Relaxed structures from a DFT study of B on Si's site at the C core of the basal 30° Shockley partial in SiC (P63mc)

They can include metastable forms and reference structures, such as a clean host or a free molecule. Learned potentials proposed many of the starting structures, and made any amorphous part.

The defect in the dipole's cell (BC448Si447, charge -1), relaxed in r2SCAN:
896
Lattice="19.1785 -20.1684 -0.681 18.2296 20.1684 0.7312 0 0 12.3107" pbc="T T T"
Si 11.843 0.265 0.047
Si 20.815 -2.2 0.133
C 15.388 -0.33 0.086
C 17.274 -17.957 0.191
Si 20.849 -17.339 0.193
C 20.891 -15.445 0.248
C 20.895 -5.354 0.242
Si 19.103 -4.729 0.23
C 19.049 -2.834 0.159
C 24.431 -2.801 0.185
Si 15.484 -2.219 0.194
Si 26.209 -2.138 0.197
C 15.554 -15.435 0.285
Si 19.12 -14.812 0.259
C 19.142 -12.915 0.29
C 24.502 -12.93 0.313
Si 15.586 -12.289 0.325
Si 20.929 -12.295 0.29
C 15.592 -10.404 0.325
C 20.932 -10.4 0.302
Si 17.369 -9.773 0.302
Si 22.714 -9.765 0.323
C 17.36 -7.879 0.285
C 22.705 -7.862 0.317
Si 15.58 -7.26 0.299
Si 20.918 -7.246 0.284
C 15.559 -5.375 0.272
Si 13.777 -4.754 0.312
Si 24.473 -4.698 0.278
C 13.737 -2.862 0.276
Si 10.233 -2.31 0.337
C 13.806 -12.904 0.364
C 10.256 -10.391 0.428
C 26.288 -10.405 0.384
Si 12.035 -9.773 0.376
C 12.031 -7.891 0.357
Si 10.249 -7.28 0.418
Si 26.285 -7.214 0.392
C 10.244 -5.41 0.422
C 26.281 -5.3 0.359
Si 28.07 -9.771 0.45
C 28.067 -7.857 0.477
Si 8.472 -4.772 0.493
Si 29.897 -4.7 0.543
C 8.475 -2.897 0.532
C 31.675 -5.351 0.596
C 29.942 -2.802 0.604
Si 5.017 -2.175 0.629
C 5.141 -0.287 0.647
Si 8.614 0.252 0.571
C 3.232 -2.835 0.664
Si 31.758 -2.192 0.689
C 31.883 -0.297 0.836
Si 3.38 0.309 0.753
Si 35.43 0.321 0.837
Si 30.146 0.343 0.91
C 3.431 2.201 0.871
Si 7.031 2.755 0.909
C 8.842 2.114 0.991
C 30.204 2.242 1.025
Si 33.745 2.844 0.961
C 7.086 4.672 0.99
Si 5.305 5.327 0.96
Si 7.111 7.855 1.039
Si 28.482 2.971 1.142
Si 10.693 5.293 1.12
Si 32.02 5.374 1.069
C 10.69 7.211 1.123
C 28.491 4.826 1.163
Si 26.711 5.42 1.241
C 26.708 7.297 1.232
Si 12.471 7.851 1.205
Si 28.488 7.905 1.173
C 12.465 9.753 1.216
Si 24.926 10.402 1.228
C 24.929 12.281 1.224
Si 12.474 12.922 1.248
C 24.998 2.252 1.316
C 12.496 4.683 1.258
C 23.182 4.752 1.322
Si 16.075 5.349 1.328
Si 21.404 5.373 1.343
C 16.053 7.246 1.284
C 21.384 7.264 1.31
Si 17.828 7.877 1.304
Si 23.154 7.898 1.285
C 17.819 9.766 1.292
C 23.15 9.776 1.266
Si 14.249 10.389 1.261
Si 19.598 10.402 1.292
C 14.254 12.291 1.282
C 19.605 12.294 1.299
Si 17.831 12.918 1.308
Si 23.159 12.914 1.27
C 17.856 14.806 1.339
C 23.175 14.791 1.301
Si 16.086 15.44 1.339
Si 21.418 15.444 1.336
Si 25.073 0.352 1.437
C 14.338 2.189 1.423
C 19.705 2.215 1.428
Si 12.517 2.783 1.353
Si 17.915 2.836 1.427
Si 23.223 2.864 1.372
C 17.865 4.726 1.359
C 16.137 17.335 1.4
Si 17.931 17.966 1.416
C 23.341 -0.298 1.527
Si 19.803 0.32 1.535
C 18.009 19.86 1.494
C 18.055 -0.322 1.574
Si 14.442 0.298 1.599
C 19.937 -17.96 1.718
Si 18.175 -17.331 1.738
C 16.39 -2.846 1.732
C 21.728 -2.823 1.695
Si 18.146 -2.21 1.686
Si 23.5 -2.183 1.689
C 12.653 -0.351 1.693
C 18.218 -15.44 1.792
Si 16.45 -14.807 1.823
Si 21.797 -14.819 1.796
C 21.819 -12.917 1.828
Si 18.254 -12.292 1.834
Si 23.608 -12.298 1.849
C 18.26 -10.402 1.84
Si 20.039 -9.77 1.838
C 14.693 -7.88 1.847
C 20.029 -7.872 1.825
Si 18.246 -7.253 1.817
C 18.223 -5.365 1.781
C 23.581 -5.335 1.819
Si 16.438 -4.739 1.793
Si 21.781 -4.719 1.776
C 27.207 -2.722 1.816
Si 12.819 -2.233 1.807
C 16.472 -12.913 1.854
Si 12.924 -12.275 1.914
C 12.927 -10.397 1.906
C 23.61 -10.398 1.869
Si 14.702 -9.771 1.867
Si 25.394 -9.763 1.913
C 25.387 -7.849 1.92
Si 12.91 -7.264 1.884
Si 23.597 -7.232 1.861
C 12.89 -5.378 1.867
Si 11.107 -4.754 1.943
Si 27.192 -4.656 1.904
Si 9.363 -9.772 1.975
C 9.361 -7.897 1.962
Si 7.587 -7.269 2.022
Si 28.966 -7.226 2.034
C 7.596 -5.396 2.045
C 11.06 -2.83 1.95
C 28.977 -5.319 2.051
Si 5.836 -4.736 2.101
Si 7.66 -2.249 2.116
Si 29.054 -2.16 2.144
Si 32.585 -4.722 2.16
C 5.873 -2.846 2.157
C 32.636 -2.825 2.227
Si 2.361 -2.202 2.21
C 7.827 -0.364 2.198
Si 6.021 0.285 2.229
Si 34.438 -2.2 2.266
C 2.442 -0.311 2.28
Si 0.688 0.318 2.309
Si 27.637 0.549 2.348
C 34.526 -0.305 2.365
Si 32.768 0.329 2.402
C 6.126 2.174 2.442
Si 4.349 2.814 2.424
C 29.276 -0.293 2.455
C 32.848 2.219 2.495
C 4.396 4.712 2.487
Si 9.77 2.721 2.612
Si 31.096 2.861 2.566
C 9.79 4.644 2.624
C 31.127 4.75 2.614
Si 7.995 5.298 2.552
C 8.007 7.217 2.583
C 27.621 2.368 2.705
Si 29.372 5.418 2.694
C 29.377 7.295 2.704
Si 9.79 7.845 2.652
C 9.787 9.754 2.679
Si 11.569 10.39 2.745
Si 25.852 2.917 2.825
C 25.828 4.79 2.798
Si 13.392 5.327 2.799
Si 24.054 5.397 2.845
C 13.375 7.23 2.76
C 24.043 7.282 2.821
Si 15.153 7.865 2.811
Si 20.493 7.886 2.846
Si 25.818 7.905 2.777
C 15.145 9.759 2.807
C 20.486 9.771 2.83
C 25.815 9.777 2.759
Si 16.926 10.395 2.829
Si 22.263 10.405 2.81
C 11.57 12.3 2.772
C 16.934 12.292 2.842
C 22.269 12.291 2.812
Si 15.155 12.916 2.83
Si 20.498 12.92 2.839
C 11.604 2.135 2.896
C 22.355 2.229 2.93
Si 15.235 2.823 2.95
C 15.19 4.713 2.867
C 20.527 4.736 2.894
Si 18.744 5.361 2.89
C 18.721 7.255 2.85
C 15.181 14.808 2.862
C 20.52 14.805 2.869
Si 18.755 15.44 2.887
C 18.802 17.332 2.944
C 26.054 -0.248 2.99
Si 22.444 0.334 3.046
C 17.036 2.206 2.976
Si 20.575 2.847 2.953
C 15.399 -0.334 3.131
C 20.697 -0.312 3.093
Si 17.144 0.31 3.088
C 19.047 -2.834 3.24
Si 20.812 -2.2 3.213
C 17.274 -17.957 3.268
Si 20.843 -17.335 3.269
C 20.89 -15.442 3.326
Si 19.117 -14.811 3.336
C 15.56 -5.376 3.347
C 20.894 -5.354 3.322
Si 19.102 -4.729 3.309
C 13.738 -2.866 3.333
C 24.448 -2.788 3.262
Si 15.486 -2.222 3.258
Si 26.237 -2.119 3.28
Si 11.784 0.255 3.296
C 15.555 -15.435 3.362
C 13.807 -12.904 3.441
C 19.142 -12.914 3.368
C 24.5 -12.925 3.391
Si 15.586 -12.289 3.401
Si 20.927 -12.292 3.368
C 15.592 -10.404 3.4
C 20.932 -10.399 3.38
Si 17.369 -9.773 3.379
Si 22.714 -9.766 3.401
C 12.032 -7.892 3.434
C 17.361 -7.879 3.361
C 22.705 -7.863 3.395
Si 15.581 -7.261 3.376
Si 20.917 -7.246 3.362
C 26.283 -5.3 3.435
Si 13.778 -4.756 3.384
Si 24.479 -4.691 3.355
C 10.256 -10.389 3.506
C 26.288 -10.405 3.461
Si 12.036 -9.773 3.452
Si 28.071 -9.771 3.528
Si 10.25 -7.284 3.486
Si 26.285 -7.214 3.468
C 10.245 -5.415 3.493
C 28.067 -7.856 3.554
Si 8.472 -4.785 3.584
Si 29.896 -4.701 3.626
C 8.471 -2.914 3.647
Si 10.223 -2.313 3.599
C 31.674 -5.351 3.675
C 3.223 -2.842 3.737
C 29.938 -2.804 3.694
Si 5.003 -2.214 3.714
Si 31.753 -2.187 3.774
C 5.088 -0.323 3.778
Si 3.339 0.311 3.828
Si 8.587 0.262 3.837
C 31.864 -0.293 3.933
Si 35.434 0.321 3.913
C 3.431 2.203 3.947
Si 30.106 0.351 4.005
Si 7.031 2.797 4.016
Si 33.745 2.845 4.038
Si 5.3 5.339 4.041
C 8.811 2.139 4.085
C 30.207 2.24 4.109
C 7.081 4.693 4.074
Si 32.021 5.374 4.146
Si 7.111 7.855 4.117
C 10.214 -0.504 4.163
Si 28.476 2.927 4.229
C 28.487 4.802 4.245
Si 10.695 5.293 4.194
C 10.69 7.211 4.199
C 12.501 4.688 4.329
Si 26.713 5.415 4.319
C 26.71 7.294 4.31
Si 12.471 7.851 4.283
Si 28.487 7.908 4.251
C 12.465 9.753 4.293
C 23.15 9.777 4.343
Si 14.249 10.39 4.339
Si 24.927 10.403 4.305
C 24.929 12.284 4.3
Si 12.474 12.922 4.326
Si 23.16 12.915 4.345
C 24.998 2.261 4.39
Si 12.532 2.795 4.425
Si 23.223 2.865 4.447
C 17.863 4.725 4.437
C 23.182 4.753 4.399
Si 16.074 5.348 4.406
Si 21.404 5.374 4.42
C 16.052 7.245 4.362
C 21.384 7.265 4.387
Si 17.827 7.876 4.382
Si 23.154 7.898 4.362
C 17.819 9.766 4.37
Si 19.598 10.401 4.37
C 14.255 12.291 4.359
C 19.605 12.294 4.377
Si 17.83 12.918 4.386
C 17.856 14.806 4.417
C 23.175 14.796 4.373
Si 16.086 15.44 4.416
Si 21.413 15.437 4.412
Si 25.112 0.369 4.498
C 14.355 2.191 4.495
C 19.702 2.215 4.507
Si 17.912 2.835 4.506
C 16.138 17.334 4.477
Si 17.932 17.966 4.493
C 23.362 -0.29 4.587
Si 19.793 0.319 4.615
C 18.014 19.86 4.57
C 18.038 -0.32 4.656
Si 14.532 0.298 4.663
C 19.937 -17.959 4.797
Si 18.174 -17.331 4.816
C 16.379 -2.842 4.812
C 21.732 -2.821 4.77
Si 18.139 -2.209 4.765
Si 23.504 -2.175 4.762
C 12.844 -0.366 4.751
C 18.218 -15.44 4.871
Si 16.45 -14.807 4.901
Si 21.792 -14.814 4.875
C 16.471 -12.912 4.932
C 21.818 -12.914 4.906
Si 18.253 -12.291 4.912
Si 23.607 -12.297 4.929
C 18.259 -10.402 4.917
C 23.61 -10.397 4.947
Si 14.707 -9.777 4.945
Si 20.038 -9.77 4.916
C 14.704 -7.893 4.925
C 20.028 -7.872 4.903
Si 18.244 -7.253 4.895
Si 23.598 -7.232 4.937
C 12.925 -5.418 4.945
C 18.22 -5.364 4.859
C 23.582 -5.336 4.894
Si 16.433 -4.737 4.871
Si 21.783 -4.718 4.852
C 27.198 -2.732 4.897
Si 12.868 -2.26 4.882
Si 12.925 -12.274 4.991
C 12.928 -10.396 4.984
Si 25.394 -9.763 4.991
C 9.364 -7.89 5.041
C 25.388 -7.849 4.997
Si 12.928 -7.285 4.961
Si 11.149 -4.835 5.019
Si 27.189 -4.659 4.982
C 11.164 -3.007 5.021
Si 9.365 -9.768 5.053
Si 7.587 -7.273 5.102
Si 28.966 -7.227 5.112
C 7.589 -5.403 5.126
C 28.974 -5.322 5.13
Si 5.827 -4.748 5.184
Si 32.587 -4.723 5.237
C 5.842 -2.865 5.243
Si 7.599 -2.247 5.201
Si 29.025 -2.148 5.223
C 32.641 -2.828 5.303
Si 2.362 -2.205 5.293
Si 34.441 -2.2 5.342
C 7.615 -0.356 5.297
C 2.446 -0.311 5.369
C 34.535 -0.306 5.44
Si 0.686 0.317 5.393
Si 5.928 0.302 5.369
C 29.163 -0.263 5.515
Si 32.781 0.33 5.47
C 6.101 2.189 5.524
Si 4.336 2.829 5.509
C 32.852 2.22 5.573
Si 31.1 2.863 5.64
C 4.389 4.721 5.565
Si 8 5.305 5.635
Si 9.793 2.737 5.686
C 9.796 4.652 5.702
C 31.128 4.751 5.691
C 8.008 7.221 5.662
Si 9.792 7.846 5.73
C 27.592 2.372 5.778
Si 29.373 5.421 5.763
C 13.374 7.228 5.839
C 29.378 7.297 5.778
C 9.787 9.754 5.757
C 25.816 9.78 5.836
Si 11.569 10.391 5.823
C 11.57 12.3 5.85
C 10.241 -0.514 5.901
Si 25.838 2.928 5.9
C 15.188 4.713 5.948
C 25.822 4.797 5.878
Si 13.389 5.324 5.88
Si 24.051 5.401 5.923
C 18.722 7.255 5.928
C 24.042 7.284 5.899
Si 15.153 7.865 5.889
Si 20.494 7.886 5.924
Si 25.818 7.906 5.854
C 15.144 9.759 5.884
C 20.487 9.772 5.908
Si 16.926 10.395 5.907
Si 22.264 10.406 5.887
C 16.934 12.291 5.92
C 22.27 12.294 5.889
Si 15.155 12.916 5.908
Si 20.498 12.919 5.917
C 15.182 14.807 5.94
C 20.52 14.804 5.948
C 25.948 -0.286 6.046
C 11.636 2.154 5.955
C 22.359 2.229 6.008
Si 15.231 2.822 6.031
Si 20.577 2.847 6.03
C 20.528 4.735 5.971
Si 18.745 5.361 5.967
Si 18.755 15.44 5.966
C 18.803 17.332 6.023
Si 22.455 0.334 6.114
Si 27.591 0.553 6.142
C 17.033 2.206 6.058
C 15.391 -0.33 6.244
C 20.705 -0.312 6.166
Si 11.862 0.265 6.202
Si 17.14 0.311 6.187
C 17.274 -17.957 6.347
C 19.049 -2.834 6.315
C 24.431 -2.801 6.341
Si 15.486 -2.218 6.35
Si 20.815 -2.2 6.289
Si 20.841 -17.335 6.351
C 15.554 -15.435 6.441
C 20.889 -15.442 6.404
Si 19.117 -14.811 6.415
C 19.141 -12.914 6.446
Si 20.927 -12.292 6.447
C 17.36 -7.879 6.44
Si 20.918 -7.245 6.44
C 15.559 -5.375 6.428
C 20.895 -5.354 6.398
Si 19.103 -4.729 6.385
Si 24.473 -4.698 6.434
C 13.738 -2.861 6.433
Si 26.209 -2.138 6.352
C 13.806 -12.904 6.52
C 24.502 -12.928 6.469
Si 15.586 -12.289 6.48
C 15.592 -10.404 6.481
C 20.932 -10.399 6.458
C 26.288 -10.405 6.54
Si 12.036 -9.773 6.531
Si 17.369 -9.773 6.458
Si 22.714 -9.765 6.479
C 12.032 -7.892 6.512
C 22.705 -7.862 6.473
Si 15.58 -7.26 6.455
Si 26.285 -7.214 6.547
C 26.281 -5.3 6.514
Si 13.777 -4.754 6.468
Si 10.244 -2.315 6.494
C 10.256 -10.39 6.583
Si 28.071 -9.771 6.606
C 28.067 -7.857 6.632
Si 10.25 -7.282 6.574
C 10.247 -5.412 6.578
Si 8.475 -4.779 6.653
Si 29.897 -4.7 6.699
C 8.483 -2.904 6.693
C 31.675 -5.351 6.752
C 3.222 -2.843 6.822
C 29.942 -2.802 6.759
Si 5.001 -2.214 6.812
Si 31.758 -2.192 6.845
Si 8.659 0.248 6.755
C 5.079 -0.324 6.917
Si 3.334 0.312 6.939
C 31.884 -0.297 6.991
Si 35.432 0.321 6.994
C 3.428 2.204 7.029
Si 30.146 0.344 7.065
C 8.846 2.116 7.145
Si 7.045 2.781 7.097
Si 33.745 2.844 7.116
Si 5.303 5.334 7.12
C 30.204 2.242 7.18
C 7.089 4.683 7.151
Si 32.02 5.374 7.225
Si 7.112 7.855 7.197
Si 28.482 2.971 7.297
C 28.491 4.827 7.318
Si 10.693 5.293 7.278
C 10.689 7.211 7.279
Si 28.488 7.905 7.328
C 12.495 4.683 7.414
Si 26.711 5.42 7.396
C 16.052 7.246 7.439
C 26.709 7.297 7.387
Si 12.471 7.851 7.361
Si 23.154 7.898 7.44
C 12.465 9.753 7.371
C 17.819 9.766 7.448
C 23.15 9.777 7.421
Si 14.249 10.39 7.417
Si 19.598 10.401 7.448
Si 24.926 10.402 7.384
C 14.255 12.291 7.437
C 24.929 12.282 7.38
Si 12.474 12.922 7.403
Si 23.159 12.915 7.426
C 24.998 2.252 7.471
Si 12.518 2.784 7.51
Si 23.223 2.864 7.527
C 17.865 4.726 7.514
C 23.182 4.752 7.478
Si 16.075 5.349 7.483
Si 21.404 5.373 7.498
C 21.384 7.265 7.465
Si 17.828 7.877 7.46
C 19.605 12.294 7.455
Si 17.83 12.918 7.464
C 17.856 14.806 7.495
C 23.175 14.795 7.458
Si 16.086 15.44 7.494
Si 21.413 15.437 7.493
Si 25.073 0.352 7.592
C 14.338 2.19 7.578
C 19.705 2.215 7.584
Si 17.915 2.836 7.583
C 16.137 17.335 7.555
Si 17.931 17.966 7.573
C 18.056 -0.322 7.731
C 23.341 -0.298 7.682
Si 19.803 0.32 7.691
C 18.013 19.86 7.653
Si 18.146 -2.21 7.842
Si 23.5 -2.183 7.845
Si 14.443 0.298 7.758
C 19.937 -17.959 7.876
Si 18.175 -17.331 7.895
C 18.218 -15.44 7.949
C 18.223 -5.365 7.936
Si 16.438 -4.739 7.949
Si 21.781 -4.719 7.931
C 16.39 -2.846 7.889
C 21.728 -2.823 7.851
C 12.655 -0.35 7.852
Si 16.45 -14.807 7.979
Si 21.797 -14.819 7.953
C 16.472 -12.913 8.01
C 21.819 -12.917 7.983
Si 18.254 -12.292 7.99
Si 23.608 -12.299 8.007
C 18.26 -10.402 7.995
C 23.61 -10.398 8.024
Si 14.702 -9.771 8.022
Si 20.039 -9.77 7.994
C 14.693 -7.88 8.003
C 20.029 -7.872 7.98
Si 12.91 -7.264 8.039
Si 18.246 -7.253 7.972
Si 23.597 -7.232 8.016
C 12.891 -5.378 8.023
C 23.581 -5.335 7.975
C 27.208 -2.722 7.971
Si 12.82 -2.232 7.965
Si 12.924 -12.275 8.069
C 12.927 -10.397 8.062
Si 9.363 -9.772 8.131
Si 25.394 -9.763 8.069
C 9.361 -7.897 8.118
C 25.388 -7.849 8.075
Si 11.108 -4.753 8.101
Si 27.192 -4.656 8.059
C 11.061 -2.829 8.109
Si 7.588 -7.27 8.179
Si 28.966 -7.226 8.189
C 7.596 -5.396 8.203
C 28.977 -5.319 8.206
Si 5.837 -4.737 8.265
Si 32.585 -4.722 8.315
C 5.873 -2.848 8.326
Si 7.66 -2.249 8.278
Si 29.054 -2.16 8.299
C 32.636 -2.825 8.383
Si 2.36 -2.202 8.377
Si 34.438 -2.2 8.422
C 7.826 -0.363 8.354
C 2.441 -0.311 8.461
C 34.526 -0.305 8.52
Si 0.688 0.318 8.478
Si 6.02 0.286 8.481
Si 27.637 0.549 8.502
C 29.276 -0.294 8.61
Si 32.768 0.329 8.557
C 6.126 2.176 8.6
Si 4.349 2.814 8.589
C 4.395 4.712 8.642
C 32.848 2.219 8.651
Si 31.096 2.861 8.721
Si 7.994 5.296 8.72
C 8.006 7.216 8.741
Si 9.77 2.722 8.778
C 9.789 4.644 8.781
C 31.127 4.75 8.77
Si 29.372 5.418 8.85
Si 9.79 7.845 8.808
C 9.787 9.753 8.835
C 27.621 2.368 8.861
C 13.375 7.23 8.915
C 29.377 7.295 8.859
Si 25.818 7.905 8.933
C 25.815 9.777 8.914
Si 11.569 10.39 8.901
C 11.57 12.3 8.927
Si 25.852 2.917 8.98
C 15.19 4.713 9.023
C 20.527 4.736 9.049
C 25.828 4.79 8.953
Si 13.392 5.327 8.955
Si 18.744 5.361 9.046
Si 24.054 5.397 9
C 18.721 7.255 9.006
C 24.043 7.282 8.976
Si 15.153 7.865 8.966
Si 20.493 7.886 9.002
C 15.145 9.759 8.962
C 20.487 9.771 8.985
Si 16.926 10.395 8.984
Si 22.263 10.405 8.965
C 16.934 12.292 8.998
C 22.269 12.291 8.967
Si 15.155 12.916 8.986
Si 20.498 12.92 8.996
C 15.181 14.808 9.017
C 20.52 14.805 9.027
Si 18.755 15.44 9.044
C 26.055 -0.248 9.145
C 11.602 2.136 9.052
C 17.035 2.206 9.131
C 22.355 2.229 9.086
Si 15.234 2.823 9.106
Si 20.575 2.847 9.108
C 18.802 17.332 9.102
C 20.697 -0.312 9.249
Si 17.143 0.31 9.245
Si 22.444 0.334 9.202
C 15.397 -0.334 9.289
C 17.274 -17.957 9.424
Si 20.85 -17.339 9.428
C 19.048 -2.834 9.395
C 24.448 -2.788 9.417
Si 15.485 -2.222 9.415
Si 20.812 -2.2 9.369
Si 26.237 -2.119 9.436
C 15.555 -15.434 9.518
C 20.891 -15.444 9.481
Si 19.12 -14.812 9.493
C 19.142 -12.915 9.524
C 24.5 -12.928 9.547
Si 20.929 -12.295 9.525
C 20.932 -10.4 9.536
Si 17.369 -9.773 9.535
C 17.36 -7.879 9.516
Si 15.58 -7.26 9.532
Si 20.917 -7.246 9.518
C 15.56 -5.375 9.502
C 20.894 -5.354 9.477
Si 13.778 -4.756 9.54
Si 19.102 -4.729 9.464
Si 24.479 -4.691 9.511
C 13.738 -2.866 9.49
Si 11.768 0.255 9.454
C 13.807 -12.904 9.597
Si 15.586 -12.289 9.556
C 15.592 -10.404 9.555
C 26.288 -10.405 9.617
Si 12.035 -9.773 9.607
Si 22.714 -9.767 9.557
C 12.031 -7.891 9.589
C 22.705 -7.864 9.551
Si 10.249 -7.282 9.642
Si 26.285 -7.214 9.624
C 10.243 -5.412 9.649
C 26.283 -5.3 9.59
C 10.256 -10.389 9.661
Si 28.07 -9.771 9.683
C 28.067 -7.857 9.709
Si 8.469 -4.778 9.745
C 31.674 -5.351 9.83
Si 29.896 -4.701 9.781
C 8.463 -2.908 9.81
C 29.938 -2.804 9.849
Si 10.212 -2.309 9.758
C 3.231 -2.836 9.896
Si 5.015 -2.177 9.898
Si 31.752 -2.187 9.929
C 5.146 -0.29 10.045
Si 3.385 0.31 10.014
Si 8.546 0.263 10.025
C 31.863 -0.293 10.088
Si 35.432 0.321 10.071
C 3.433 2.202 10.104
Si 30.106 0.352 10.16
C 8.809 2.139 10.243
Si 7.016 2.765 10.204
Si 33.745 2.845 10.193
C 7.078 4.679 10.235
Si 5.302 5.331 10.202
C 10.187 -0.503 10.322
C 30.207 2.24 10.264
Si 32.021 5.374 10.302
Si 7.11 7.854 10.274
Si 28.476 2.927 10.384
C 28.487 4.802 10.4
Si 10.694 5.293 10.352
C 10.69 7.21 10.355
Si 12.471 7.85 10.438
Si 28.487 7.908 10.406
C 12.465 9.753 10.449
C 24.998 2.261 10.545
C 12.501 4.688 10.485
Si 26.713 5.415 10.474
C 16.052 7.245 10.517
C 21.384 7.265 10.542
C 26.71 7.294 10.465
Si 17.827 7.876 10.538
Si 23.154 7.898 10.517
C 17.819 9.766 10.526
C 23.15 9.777 10.499
Si 14.249 10.389 10.495
Si 19.598 10.401 10.526
Si 24.927 10.403 10.46
C 14.254 12.291 10.515
C 19.605 12.294 10.534
C 24.929 12.282 10.456
Si 12.473 12.922 10.481
Si 17.831 12.918 10.542
Si 23.159 12.914 10.501
C 23.176 14.792 10.53
Si 12.529 2.794 10.581
Si 23.224 2.865 10.602
C 17.863 4.725 10.592
C 23.182 4.753 10.555
Si 16.074 5.348 10.561
Si 21.404 5.373 10.575
C 17.856 14.806 10.573
Si 16.086 15.44 10.572
Si 21.418 15.443 10.569
C 16.137 17.334 10.633
C 23.362 -0.29 10.742
Si 25.113 0.369 10.653
C 14.353 2.191 10.65
C 19.702 2.215 10.663
Si 17.912 2.835 10.661
Si 17.931 17.966 10.651
C 18.01 19.86 10.73
C 18.038 -0.321 10.811
Si 14.523 0.297 10.818
Si 19.793 0.319 10.77
C 21.733 -2.821 10.926
Si 18.139 -2.209 10.92
Si 23.505 -2.175 10.917
C 12.831 -0.366 10.907
C 19.939 -17.96 10.952
Si 18.176 -17.332 10.971
C 18.218 -15.44 11.026
Si 21.801 -14.825 11.031
C 18.22 -5.364 11.014
C 23.582 -5.336 11.049
Si 16.433 -4.737 11.027
Si 21.783 -4.718 11.007
C 16.379 -2.842 10.967
Si 12.862 -2.259 11.038
Si 16.45 -14.807 11.057
C 16.471 -12.912 11.088
C 21.82 -12.92 11.061
Si 12.925 -12.274 11.146
Si 18.254 -12.292 11.067
Si 23.608 -12.3 11.084
C 12.928 -10.396 11.14
C 18.259 -10.402 11.073
C 23.61 -10.398 11.102
Si 14.706 -9.776 11.1
Si 20.039 -9.77 11.071
Si 25.394 -9.763 11.147
C 14.703 -7.893 11.08
C 20.028 -7.873 11.058
Si 12.927 -7.284 11.117
Si 18.244 -7.253 11.05
Si 23.598 -7.232 11.092
C 12.924 -5.417 11.1
Si 27.189 -4.659 11.137
C 27.198 -2.732 11.053
Si 9.365 -9.768 11.209
C 9.364 -7.89 11.196
C 25.388 -7.848 11.153
Si 11.148 -4.832 11.174
C 11.159 -3.004 11.178
Si 7.587 -7.273 11.257
Si 28.966 -7.227 11.267
C 7.588 -5.406 11.282
C 28.974 -5.322 11.285
Si 5.829 -4.748 11.339
Si 32.586 -4.723 11.392
C 5.843 -2.879 11.4
Si 2.365 -2.2 11.449
Si 7.573 -2.202 11.362
Si 29.025 -2.148 11.378
C 32.64 -2.828 11.458
Si 34.44 -2.2 11.498
C 2.446 -0.31 11.525
C 7.497 -0.3 11.461
Si 0.691 0.318 11.548
B 5.959 0.295 11.535
C 34.532 -0.306 11.595
Si 32.78 0.33 11.626
C 29.164 -0.263 11.671
C 6.099 2.078 11.674
C 32.851 2.22 11.728
Si 4.37 2.787 11.663
C 4.397 4.702 11.721
Si 9.786 2.735 11.842
Si 31.1 2.863 11.795
C 31.128 4.751 11.846
Si 7.996 5.3 11.79
C 8.008 7.218 11.817
C 27.592 2.372 11.934
C 9.795 4.652 11.857
Si 29.373 5.421 11.919
C 29.378 7.297 11.933
Si 9.791 7.844 11.885
C 9.787 9.754 11.912
C 25.822 4.797 12.033
Si 13.39 5.324 12.035
C 13.374 7.228 11.994
Si 15.153 7.865 12.044
Si 25.818 7.906 12.009
C 15.144 9.758 12.04
C 25.816 9.779 11.992
Si 11.569 10.391 11.978
Si 22.263 10.406 12.043
C 11.57 12.299 12.005
C 22.27 12.293 12.044
C 10.213 -0.51 12.051
C 11.632 2.155 12.112
Si 25.838 2.928 12.055
C 15.188 4.712 12.104
C 20.528 4.735 12.126
Si 18.745 5.361 12.123
Si 24.051 5.401 12.078
C 18.722 7.255 12.083
C 24.042 7.284 12.054
Si 20.494 7.886 12.079
C 20.487 9.771 12.063
Si 16.926 10.395 12.062
C 16.933 12.291 12.075
Si 15.155 12.916 12.063
Si 20.499 12.922 12.072
C 15.182 14.807 12.095
C 20.522 14.807 12.103
Si 18.756 15.441 12.121
C 25.948 -0.286 12.202
C 17.032 2.206 12.213
C 22.359 2.229 12.163
Si 15.23 2.821 12.186
Si 20.577 2.847 12.185
C 18.804 17.333 12.179
C 20.705 -0.312 12.321
Si 17.138 0.311 12.341
Si 22.456 0.335 12.269
Si 27.591 0.553 12.297
